Relaxed structures from a DFT study of SiClOCH(CH2N(CH3)2)(CH3) adsorbed on Si-terminated NiSi2(111)

They can include metastable forms and reference structures, such as a clean host or a free molecule. Learned potentials proposed many of the starting structures, and made any amorphous part.

A slab (C5ClH12NNi36OSi73), relaxed in rev-vdW-DF2 with the first 54 atoms held:
129
Lattice="11.5344 0 0 -5.7672 9.9891 0 0 0 30" pbc="T T F"
Si 0 2.22 6
Si 3.845 2.22 6
Si 7.69 2.22 6
Si -1.922 5.55 6
Si 1.922 5.55 6
Si 5.767 5.55 6
Si -3.845 8.879 6
Si 0 8.879 6
Si 3.845 8.879 6
Ni 1.922 1.11 6.785
Ni 5.767 1.11 6.785
Ni 9.612 1.11 6.785
Ni 0 4.44 6.785
Ni 3.845 4.44 6.785
Ni 7.69 4.44 6.785
Ni -1.922 7.769 6.785
Ni 1.922 7.769 6.785
Ni 5.767 7.769 6.785
Si 0 0 7.57
Si 3.845 0 7.57
Si 7.69 0 7.57
Si -1.922 3.33 7.57
Si 1.922 3.33 7.57
Si 5.767 3.33 7.57
Si -3.845 6.659 7.57
Si 0 6.659 7.57
Si 3.845 6.659 7.57
Si 1.922 1.11 9.139
Si 5.767 1.11 9.139
Si 9.612 1.11 9.139
Si 0 4.44 9.139
Si 3.845 4.44 9.139
Si 7.69 4.44 9.139
Si -1.922 7.769 9.139
Si 1.922 7.769 9.139
Si 5.767 7.769 9.139
Ni 0 0 9.924
Ni 3.845 0 9.924
Ni 7.69 0 9.924
Ni -1.922 3.33 9.924
Ni 1.922 3.33 9.924
Ni 5.767 3.33 9.924
Ni -3.845 6.659 9.924
Ni 0 6.659 9.924
Ni 3.845 6.659 9.924
Si 0 2.22 10.709
Si 3.845 2.22 10.709
Si 7.69 2.22 10.709
Si -1.922 5.55 10.709
Si 1.922 5.55 10.709
Si 5.767 5.55 10.709
Si -3.845 8.879 10.709
Si 0 8.879 10.709
Si 3.845 8.879 10.709
Si -1.895 3.306 12.279
Si 1.955 3.312 12.274
Si 5.789 3.295 12.277
Si -3.808 6.633 12.28
Si 0.037 6.642 12.277
Si 3.868 6.634 12.274
Si -5.732 9.981 12.271
Si -1.875 9.983 12.281
Si 1.946 9.979 12.273
Ni -1.884 5.526 13.047
Ni 5.793 5.5 13.048
Ni -3.79 8.879 13.039
Ni 3.863 8.873 13.042
Ni 0.037 2.199 13.061
Ni 3.87 2.204 13.094
Ni 7.712 2.199 13.083
Ni 1.96 5.527 13.062
Ni 0.048 8.862 13.072
Si 5.804 7.75 13.677
Si 9.644 1.094 13.85
Si -1.875 7.749 13.843
Si 1.956 1.095 13.888
Si 5.792 1.086 13.898
Si 0.039 4.418 13.851
Si 3.872 4.416 13.886
Si 7.731 4.418 13.862
Si 1.966 7.743 13.863
Si 0.055 2.204 15.443
Si -1.84 5.498 15.422
Si 1.955 5.503 15.45
Si 5.787 5.476 15.437
Si 3.907 8.841 15.419
Si -3.775 8.873 15.426
Si 3.882 2.203 15.496
Si 7.725 2.174 15.472
Si 0.091 8.835 15.467
Ni 5.866 7.707 15.899
Ni -1.854 7.732 16.143
Ni 1.967 1.059 16.218
Ni 5.79 1.061 16.217
Ni 9.668 1.071 16.152
Ni 0.045 4.402 16.167
Ni 3.885 4.423 16.217
Ni 7.742 4.417 16.177
Ni 2.015 7.72 16.176
Si -3.803 6.659 16.781
Si -1.876 3.289 16.899
Si 1.957 3.298 16.931
Si 5.824 3.302 16.932
Si 0.067 6.623 16.906
Si 1.987 9.945 16.937
Si 3.961 6.655 17.001
Si -1.893 9.911 16.978
Si 5.793 9.923 16.95
Si 5.527 7.978 18.288
O 7.209 7.256 18.498
H -2.333 7.316 18.866
N -1.968 9.837 19.13
H 2.788 1.708 19.231
H 4.571 1.82 19.155
H -0.572 8.226 19.246
H -4.052 9.627 19.225
H 0.135 9.856 19.289
C -3.226 7.617 19.439
C 3.727 1.261 19.583
C -0.707 9.243 19.639
C -3.175 9.132 19.676
H 8.134 5.711 20.423
Cl 5.052 8.25 20.355
H 3.774 1.299 20.684
C -3.33 6.773 20.693
H -0.722 9.226 20.741
H -3.208 9.338 20.761
H -2.419 6.915 21.296
H 7.332 7.049 21.298

A slab (C5ClH12NNi36OSi73), relaxed in rev-vdW-DF2 with the first 54 atoms held:
129
Lattice="11.5344 0 0 -5.7672 9.9891 0 0 0 30" pbc="T T F"
Si 0 2.22 6
Si 3.845 2.22 6
Si 7.69 2.22 6
Si -1.922 5.55 6
Si 1.922 5.55 6
Si 5.767 5.55 6
Si -3.845 8.879 6
Si 0 8.879 6
Si 3.845 8.879 6
Ni 1.922 1.11 6.785
Ni 5.767 1.11 6.785
Ni 9.612 1.11 6.785
Ni 0 4.44 6.785
Ni 3.845 4.44 6.785
Ni 7.69 4.44 6.785
Ni -1.922 7.769 6.785
Ni 1.922 7.769 6.785
Ni 5.767 7.769 6.785
Si 0 0 7.57
Si 3.845 0 7.57
Si 7.69 0 7.57
Si -1.922 3.33 7.57
Si 1.922 3.33 7.57
Si 5.767 3.33 7.57
Si -3.845 6.659 7.57
Si 0 6.659 7.57
Si 3.845 6.659 7.57
Si 1.922 1.11 9.139
Si 5.767 1.11 9.139
Si 9.612 1.11 9.139
Si 0 4.44 9.139
Si 3.845 4.44 9.139
Si 7.69 4.44 9.139
Si -1.922 7.769 9.139
Si 1.922 7.769 9.139
Si 5.767 7.769 9.139
Ni 0 0 9.924
Ni 3.845 0 9.924
Ni 7.69 0 9.924
Ni -1.922 3.33 9.924
Ni 1.922 3.33 9.924
Ni 5.767 3.33 9.924
Ni -3.845 6.659 9.924
Ni 0 6.659 9.924
Ni 3.845 6.659 9.924
Si 0 2.22 10.709
Si 3.845 2.22 10.709
Si 7.69 2.22 10.709
Si -1.922 5.55 10.709
Si 1.922 5.55 10.709
Si 5.767 5.55 10.709
Si -3.845 8.879 10.709
Si 0 8.879 10.709
Si 3.845 8.879 10.709
Si -1.873 3.317 12.279
Si 1.936 3.306 12.274
Si 5.796 3.317 12.279
Si -3.808 6.643 12.276
Si 0.038 6.628 12.275
Si 3.868 6.638 12.279
Si -5.735 9.967 12.274
Si -1.899 9.968 12.275
Si 1.965 9.968 12.273
Ni 3.851 2.209 13.046
Ni 7.749 2.209 13.039
Ni 5.799 5.537 13.044
Ni 0.039 8.841 13.041
Ni 0.03 2.184 13.092
Ni -1.877 5.537 13.068
Ni 1.951 5.513 13.086
Ni -3.809 8.862 13.062
Ni 3.879 8.861 13.063
Si 5.803 1.093 13.688
Si 7.732 4.428 13.844
Si 1.961 7.739 13.844
Si 5.804 7.75 13.849
Si 1.954 1.084 13.884
Si 9.649 1.081 13.891
Si 0.027 4.403 13.9
Si 3.888 4.42 13.875
Si -1.882 7.753 13.854
Si 3.856 2.179 15.44
Si 7.775 2.193 15.426
Si 5.817 5.546 15.419
Si -3.815 8.838 15.446
Si 3.913 8.841 15.447
Si 0.061 8.859 15.414
Si 0.055 2.163 15.497
Si 1.958 5.499 15.476
Si -1.857 5.552 15.461
Ni 5.827 1.141 15.913
Ni 7.748 4.428 16.143
Ni 1.976 7.732 16.144
Ni 1.983 1.055 16.214
Ni 9.641 1.076 16.225
Ni 0.021 4.378 16.219
Ni 3.917 4.392 16.198
Ni 5.811 7.731 16.165
Ni -1.855 7.779 16.16
Si 5.872 3.275 16.839
Si 1.985 3.29 16.935
Si 0.05 6.635 16.928
Si 3.89 6.623 16.896
Si -3.782 6.654 16.879
Si -5.724 9.943 16.939
Si 3.949 0.002 16.981
Si 9.586 3.296 16.985
Si 1.937 9.935 16.953
Si 5.869 0.655 18.277
O 6.122 2.441 18.556
H 6.664 5.089 19.022
H 0.02 3.103 19.108
N 9.448 3.337 19.127
H -2.795 5.344 19.126
H -1.031 5.159 19.226
H -0.898 1.578 19.27
H 8.365 1.565 19.424
C -0.852 2.63 19.579
C -1.99 4.75 19.57
C 6.821 3.021 19.728
C 8.303 2.607 19.78
C 6.391 4.466 19.885
H 5.299 4.503 20
Cl 5.778 0.018 20.325
H 6.399 2.451 20.57
H -0.766 2.7 20.676
H -2.039 4.8 20.671
H 6.848 4.897 20.789
H 8.554 2.587 20.858

A slab (C5ClH12NNi36OSi73), relaxed in rev-vdW-DF2 with the first 54 atoms held:
129
Lattice="11.5344 0 0 -5.7672 9.9891 0 0 0 30" pbc="T T F"
Si 0 2.22 6
Si 3.845 2.22 6
Si 7.69 2.22 6
Si -1.922 5.55 6
Si 1.922 5.55 6
Si 5.767 5.55 6
Si -3.845 8.879 6
Si 0 8.879 6
Si 3.845 8.879 6
Ni 1.922 1.11 6.785
Ni 5.767 1.11 6.785
Ni 9.612 1.11 6.785
Ni 0 4.44 6.785
Ni 3.845 4.44 6.785
Ni 7.69 4.44 6.785
Ni -1.922 7.769 6.785
Ni 1.922 7.769 6.785
Ni 5.767 7.769 6.785
Si 0 0 7.57
Si 3.845 0 7.57
Si 7.69 0 7.57
Si -1.922 3.33 7.57
Si 1.922 3.33 7.57
Si 5.767 3.33 7.57
Si -3.845 6.659 7.57
Si 0 6.659 7.57
Si 3.845 6.659 7.57
Si 1.922 1.11 9.139
Si 5.767 1.11 9.139
Si 9.612 1.11 9.139
Si 0 4.44 9.139
Si 3.845 4.44 9.139
Si 7.69 4.44 9.139
Si -1.922 7.769 9.139
Si 1.922 7.769 9.139
Si 5.767 7.769 9.139
Ni 0 0 9.924
Ni 3.845 0 9.924
Ni 7.69 0 9.924
Ni -1.922 3.33 9.924
Ni 1.922 3.33 9.924
Ni 5.767 3.33 9.924
Ni -3.845 6.659 9.924
Ni 0 6.659 9.924
Ni 3.845 6.659 9.924
Si 0 2.22 10.709
Si 3.845 2.22 10.709
Si 7.69 2.22 10.709
Si -1.922 5.55 10.709
Si 1.922 5.55 10.709
Si 5.767 5.55 10.709
Si -3.845 8.879 10.709
Si 0 8.879 10.709
Si 3.845 8.879 10.709
Si -1.893 3.314 12.27
Si 1.949 3.303 12.281
Si 5.801 3.307 12.28
Si -3.823 6.644 12.274
Si 0.045 6.649 12.275
Si 3.881 6.63 12.277
Si -1.888 9.973 12.279
Si 1.978 9.97 12.279
Si 5.784 9.956 12.267
Ni 0.011 2.18 13.048
Ni -1.887 5.537 13.049
Ni -3.832 8.866 13.043
Ni 0.063 8.873 13.042
Ni 3.876 2.196 13.061
Ni 7.74 2.206 13.062
Ni 1.956 5.528 13.06
Ni 5.808 5.527 13.062
Ni 3.889 8.831 13.103
Si -1.882 7.773 13.738
Si 1.944 1.089 13.847
Si 0.034 4.403 13.809
Si 5.818 1.098 13.86
Si 9.638 1.065 13.892
Si 3.887 4.42 13.857
Si 7.732 4.421 13.858
Si 1.957 7.74 13.902
Si 5.82 7.731 13.917
Si 0.02 2.156 15.425
Si 3.9 2.177 15.444
Si 1.989 5.5 15.447
Si -1.869 5.56 15.416
Si -3.81 8.85 15.445
Si 7.756 2.211 15.457
Si 5.816 5.499 15.46
Si 3.921 8.793 15.506
Si 0.099 8.873 15.452
Ni -1.842 7.839 15.965
Ni 0.041 4.376 16.087
Ni 9.636 1.024 16.213
Ni 1.941 1.087 16.151
Ni 5.856 1.107 16.166
Ni 3.895 4.388 16.164
Ni 7.769 4.44 16.162
Ni 1.972 7.707 16.228
Ni 5.866 7.691 16.252
Si -1.863 3.285 16.862
Si 1.949 3.299 16.868
Si 5.841 3.323 16.901
Si -0.021 6.575 16.894
Si 3.904 6.599 16.944
Si -5.709 9.938 16.919
Si -1.875 9.983 16.856
Si -3.632 6.654 17.043
Si 1.925 9.924 17.019
Si -1.728 6.713 18.581
H 5.469 0.173 19.015
H 8.837 1.731 19.105
H 7.085 2.102 19.096
N 7.564 0.034 19.166
H 0.705 7.61 19.237
H 3.83 9.487 19.269
C 7.86 1.448 19.519
O -1.313 8.031 19.528
H 2.707 8.118 19.461
C 2.877 9.17 19.718
C 0.426 9.707 19.711
C 0.071 8.222 19.909
Cl -1.773 5.061 19.953
H 7.877 1.557 20.615
H 6.099 0.245 20.678
H 2.936 9.292 20.812
C 0.25 7.765 21.351
H 0.002 6.701 21.452
H 1.284 7.919 21.69
H -0.421 8.344 22.004

A slab (C5ClH12NNi36OSi73), relaxed in rev-vdW-DF2 with the first 54 atoms held:
129
Lattice="11.5344 0 0 -5.7672 9.9891 0 0 0 30" pbc="T T F"
Si 0 2.22 6
Si 3.845 2.22 6
Si 7.69 2.22 6
Si -1.922 5.55 6
Si 1.922 5.55 6
Si 5.767 5.55 6
Si -3.845 8.879 6
Si 0 8.879 6
Si 3.845 8.879 6
Ni 1.922 1.11 6.785
Ni 5.767 1.11 6.785
Ni 9.612 1.11 6.785
Ni 0 4.44 6.785
Ni 3.845 4.44 6.785
Ni 7.69 4.44 6.785
Ni -1.922 7.769 6.785
Ni 1.922 7.769 6.785
Ni 5.767 7.769 6.785
Si 0 0 7.57
Si 3.845 0 7.57
Si 7.69 0 7.57
Si -1.922 3.33 7.57
Si 1.922 3.33 7.57
Si 5.767 3.33 7.57
Si -3.845 6.659 7.57
Si 0 6.659 7.57
Si 3.845 6.659 7.57
Si 1.922 1.11 9.139
Si 5.767 1.11 9.139
Si 9.612 1.11 9.139
Si 0 4.44 9.139
Si 3.845 4.44 9.139
Si 7.69 4.44 9.139
Si -1.922 7.769 9.139
Si 1.922 7.769 9.139
Si 5.767 7.769 9.139
Ni 0 0 9.924
Ni 3.845 0 9.924
Ni 7.69 0 9.924
Ni -1.922 3.33 9.924
Ni 1.922 3.33 9.924
Ni 5.767 3.33 9.924
Ni -3.845 6.659 9.924
Ni 0 6.659 9.924
Ni 3.845 6.659 9.924
Si 0 2.22 10.709
Si 3.845 2.22 10.709
Si 7.69 2.22 10.709
Si -1.922 5.55 10.709
Si 1.922 5.55 10.709
Si 5.767 5.55 10.709
Si -3.845 8.879 10.709
Si 0 8.879 10.709
Si 3.845 8.879 10.709
Si -1.888 3.313 12.273
Si 1.952 3.304 12.275
Si 5.798 3.311 12.28
Si 0.037 6.638 12.273
Si 3.877 6.647 12.273
Si -3.806 6.655 12.278
Si -5.742 9.976 12.277
Si -1.895 9.963 12.276
Si 1.952 9.969 12.272
Ni 7.723 2.199 13.047
Ni 0.033 2.205 13.068
Ni 3.872 2.184 13.062
Ni -1.878 5.533 13.057
Ni 1.959 5.527 13.063
Ni 5.81 5.548 13.051
Ni 0.037 8.85 13.057
Ni -3.82 8.874 13.083
Ni 3.869 8.858 13.066
Si 5.81 1.074 13.843
Si 3.891 4.413 13.768
Si 7.74 4.419 13.83
Si 1.95 1.099 13.887
Si 9.647 1.091 13.854
Si 0.039 4.424 13.874
Si 1.95 7.741 13.878
Si -1.886 7.75 13.855
Si 5.795 7.759 13.863
Si 7.753 2.183 15.416
Si -1.849 5.522 15.449
Si 2.005 5.496 15.444
Si 5.83 5.552 15.427
Si 0.024 2.196 15.458
Si 3.882 2.157 15.455
Si 0.055 8.834 15.451
Si -3.804 8.877 15.465
Si 3.868 8.873 15.45
Ni 3.967 4.37 16.026
Ni 5.829 1.053 16.145
Ni 7.764 4.418 16.129
Ni 1.957 1.108 16.218
Ni 9.642 1.09 16.169
Ni 0.073 4.425 16.191
Ni -1.875 7.745 16.151
Ni 1.959 7.703 16.197
Ni 5.791 7.763 16.18
Si 5.873 3.269 16.806
Si -3.823 6.63 16.836
Si -1.864 3.315 16.908
Si 3.908 6.602 16.947
Si 1.971 9.936 16.903
Si -5.734 9.976 16.914
Si -1.867 9.966 16.912
Si 2.013 3.335 16.999
Si 0.019 6.626 17.022
Si 3.331 4.793 18.439
H -2.085 7.797 19.004
H -0.103 4.563 19.096
H -2.337 6.03 19.118
N -0.313 6.656 19.247
H 0.058 8.724 19.275
O 2.406 5.627 19.54
C -1.755 6.879 19.503
H 1.502 7.713 19.582
Cl 4.823 3.891 19.661
C 0.432 7.823 19.782
C 0.034 5.336 19.873
H 1.547 3.058 20.217
C 1.419 5.215 20.486
H -1.918 6.968 20.591
H -0.698 5.135 20.674
H 0.251 7.927 20.866
C 1.618 3.802 21.026
H 1.512 5.928 21.325
H 2.602 3.707 21.501
H 0.845 3.572 21.773

A slab (C5ClH12NNi36OSi73), relaxed in rev-vdW-DF2 with the first 54 atoms held:
129
Lattice="11.5344 0 0 -5.7672 9.9891 0 0 0 30" pbc="T T F"
Si 0 2.22 6
Si 3.845 2.22 6
Si 7.69 2.22 6
Si -1.922 5.55 6
Si 1.922 5.55 6
Si 5.767 5.55 6
Si -3.845 8.879 6
Si 0 8.879 6
Si 3.845 8.879 6
Ni 1.922 1.11 6.785
Ni 5.767 1.11 6.785
Ni 9.612 1.11 6.785
Ni 0 4.44 6.785
Ni 3.845 4.44 6.785
Ni 7.69 4.44 6.785
Ni -1.922 7.769 6.785
Ni 1.922 7.769 6.785
Ni 5.767 7.769 6.785
Si 0 0 7.57
Si 3.845 0 7.57
Si 7.69 0 7.57
Si -1.922 3.33 7.57
Si 1.922 3.33 7.57
Si 5.767 3.33 7.57
Si -3.845 6.659 7.57
Si 0 6.659 7.57
Si 3.845 6.659 7.57
Si 1.922 1.11 9.139
Si 5.767 1.11 9.139
Si 9.612 1.11 9.139
Si 0 4.44 9.139
Si 3.845 4.44 9.139
Si 7.69 4.44 9.139
Si -1.922 7.769 9.139
Si 1.922 7.769 9.139
Si 5.767 7.769 9.139
Ni 0 0 9.924
Ni 3.845 0 9.924
Ni 7.69 0 9.924
Ni -1.922 3.33 9.924
Ni 1.922 3.33 9.924
Ni 5.767 3.33 9.924
Ni -3.845 6.659 9.924
Ni 0 6.659 9.924
Ni 3.845 6.659 9.924
Si 0 2.22 10.709
Si 3.845 2.22 10.709
Si 7.69 2.22 10.709
Si -1.922 5.55 10.709
Si 1.922 5.55 10.709
Si 5.767 5.55 10.709
Si -3.845 8.879 10.709
Si 0 8.879 10.709
Si 3.845 8.879 10.709
Si -1.889 3.317 12.269
Si 1.95 3.306 12.278
Si 5.805 3.302 12.281
Si -3.825 6.644 12.275
Si 0.041 6.643 12.275
Si 3.873 6.628 12.278
Si -1.891 9.97 12.278
Si 1.973 9.961 12.27
Si 5.777 9.967 12.277
Ni -3.837 8.869 13.04
Ni 0.058 8.865 13.044
Ni 0.016 2.203 13.054
Ni 3.878 2.195 13.056
Ni 7.751 2.187 13.056
Ni -1.889 5.538 13.058
Ni 1.95 5.524 13.061
Ni 5.804 5.523 13.06
Ni 3.873 8.831 13.102
Si -1.891 7.773 13.748
Si 5.82 1.092 13.839
Si 7.732 4.406 13.831
Si 1.94 1.097 13.851
Si 9.661 1.064 13.898
Si 0.031 4.417 13.856
Si 3.876 4.418 13.855
Si 1.948 7.728 13.91
Si 5.807 7.733 13.894
Si 0.038 2.211 15.448
Si 3.896 2.18 15.432
Si 7.793 2.171 15.437
Si 5.809 5.486 15.447
Si -1.867 5.562 15.433
Si 0.079 8.846 15.439
Si -3.841 8.863 15.443
Si 1.98 5.495 15.461
Si 3.879 8.793 15.507
Ni -1.895 7.848 15.981
Ni 5.868 1.097 16.136
Ni 7.769 4.389 16.118
Ni 9.707 1.023 16.224
Ni 1.938 1.099 16.153
Ni 0.032 4.432 16.159
Ni 3.898 4.377 16.163
Ni 1.931 7.688 16.246
Ni 5.82 7.692 16.213
Si 3.92 0.01 16.799
Si -1.863 3.274 16.901
Si 1.949 3.308 16.9
Si 5.849 3.303 16.879
Si -3.727 6.598 16.915
Si 3.887 6.587 16.935
Si 1.967 9.936 16.904
Si -0.105 6.642 17.05
Si -5.656 9.896 17.016
Si -2.027 6.805 18.594
H -2.928 9.863 18.856
H -0.429 1.809 19.25
H 6.822 7.879 19.158
H 4.442 8.293 19.196
N -5.582 9.783 19.183
H 3.842 9.981 19.159
H 1.334 1.576 19.347
O -2.256 8.068 19.645
C 4.601 9.31 19.582
C 0.366 1.18 19.677
C -4.588 8.801 19.749
C -3.103 9.216 19.741
Cl -1.988 5.171 19.968
H 4.522 9.307 20.682
H 0.294 1.205 20.776
H -4.9 8.577 20.787
H 4.184 0.204 20.908
C -2.65 9.947 20.997
H 2.561 0.889 21.159
H -2.784 9.296 21.875
